Relaxed crystal structures

RbLiCl2 (Cmcm), relaxed in r2SCAN0:
{"group": "Cmcm", "cell": {"a": 4.118, "b": 14.419, "c": 7.18}, "sites": [["Rb", "4c", 0, 0.3706, 0.25], ["Li", "4c", 0, 0.1038, 0.25], ["Cl", "4a", 0, 0, 0], ["Cl", "4c", 0, 0.6897, 0.25]]}

RbLiF2 (C2/c), relaxed in r2SCAN0:
{"group": "C2/c", "cell": {"a": 5.752, "b": 11.051, "c": 7.753, "beta": 96.09}, "sites": [["Rb", "8f", 0.2322, 0.4089, 0.4318], ["Li", "8f", 0.257, 0.1983, 0.1393], ["F", "8f", 0.2899, 0.3603, 0.0838], ["F", "4e", 0, 0.1861, 0.25], ["F", "4e", 0.5, 0.1142, 0.25]]}

LiCl (Fm-3m), relaxed in r2SCAN0:
{"group": "Fm-3m", "cell": {"a": 5.093}, "sites": [["Li", "4a", 0, 0, 0], ["Cl", "4b", 0.5, 0.5, 0.5]]}

LiClO4 (Pnma), relaxed in r2SCAN0:
{"group": "Pnma", "cell": {"a": 8.595, "b": 6.738, "c": 4.797}, "sites": [["Li", "4a", 0, 0, 0], ["Cl", "4c", 0.182, 0.25, 0.4627], ["O", "4c", 0.1294, 0.25, 0.7447], ["O", "4c", 0.3492, 0.25, 0.4543], ["O", "8d", 0.1279, 0.0762, 0.3261]]}

RbLi3F4 (P-62c), relaxed in r2SCAN0:
{"group": "P-62c", "cell": {"a": 5.146, "c": 9.945}, "sites": [["Rb", "2d", "2/3", "1/3", 0.25], ["Li", "2a", 0, 0, 0], ["Li", "4f", "1/3", "2/3", 0.0702], ["F", "2c", "1/3", "2/3", 0.25], ["F", "6g", 0.3411, 0, 0]]}

RbLi4F5 (I-4), relaxed in r2SCAN0:
{"group": "I-4", "cell": {"a": 6.881, "c": 4.947}, "sites": [["Rb", "2c", 0, 0.5, 0.25], ["Li", "8g", 0.1809, 0.9097, 0.2624], ["F", "2a", 0, 0, 0], ["F", "8g", 0.2413, 0.1475, 0.4116]]}

RbLi2F3 (Cmcm), relaxed in r2SCAN:
{"group": "Cmcm", "cell": {"a": 7.85, "b": 9.341, "c": 4.734}, "sites": [["Rb", "4c", 0, 0.6777, 0.25], ["Li", "8e", 0.1601, 0, 0], ["F", "4c", 0, 0.0782, 0.25], ["F", "8g", 0.281, 0.8992, 0.25]]}

RbLi2F3 (I4/mmm), relaxed in r2SCAN0:
{"group": "I4/mmm", "cell": {"a": 3.833, "c": 9.707}, "sites": [["Rb", "2a", 0, 0, 0], ["Li", "4e", 0, 0, 0.3075], ["F", "2b", 0, 0, 0.5], ["F", "4d", 0, 0.5, 0.25]]}

RbLi4F5 (Cmmm), relaxed in r2SCAN0:
{"group": "Cmmm", "cell": {"a": 4.024, "b": 15.124, "c": 3.545}, "sites": [["Rb", "2a", 0, 0, 0], ["Li", "4i", 0, 0.1964, 0], ["Li", "4j", 0, 0.3699, 0.5], ["F", "2c", 0.5, 0, 0.5], ["F", "4i", 0, 0.3197, 0], ["F", "4j", 0, 0.1479, 0.5]]}

RbLi4F5 (I41/amd), relaxed in r2SCAN0:
{"group": "I4_1/amd", "origin": 1, "cell": {"a": 3.804, "c": 29.386}, "sites": [["Rb", "4a", 0, 0, 0], ["Li", "8e", 0, 0, 0.0981], ["Li", "8e", 0, 0, 0.4332], ["F", "4b", 0, 0, 0.5], ["F", "8e", 0, 0, 0.1623], ["F", "8e", 0, 0, 0.3277]]}

RbLi4F5 (P4/nmm), relaxed in r2SCAN0:
{"group": "P4/nmm", "origin": 1, "cell": {"a": 3.846, "c": 14.002}, "sites": [["Rb", "2c", 0, 0.5, 0.1693], ["Li", "2c", 0, 0.5, 0.3691], ["Li", "2c", 0, 0.5, 0.6819], ["Li", "2c", 0, 0.5, 0.9579], ["Li", "2b", 0, 0, 0.5], ["F", "2a", 0, 0, 0], ["F", "2c", 0, 0.5, 0.4984], ["F", "2c", 0, 0.5, 0.8247], ["F", "4f", 0, 0, 0.345]]}

RbLi4F5 (Cmcm), relaxed in r2SCAN0:
{"group": "Cmcm", "cell": {"a": 3.876, "b": 27.836, "c": 3.889}, "sites": [["Rb", "4c", 0, 0.2007, 0.25], ["Li", "4c", 0, 0.9624, 0.25], ["Li", "4c", 0, 0.5355, 0.25], ["Li", "4c", 0, 0.1011, 0.25], ["Li", "4c", 0, 0.3739, 0.25], ["F", "4c", 0, 0.036, 0.25], ["F", "4c", 0, 0.4644, 0.25], ["F", "4c", 0, 0.8873, 0.25], ["F", "4c", 0, 0.6134, 0.25], ["F", "4c", 0, 0.3022, 0.25]]}
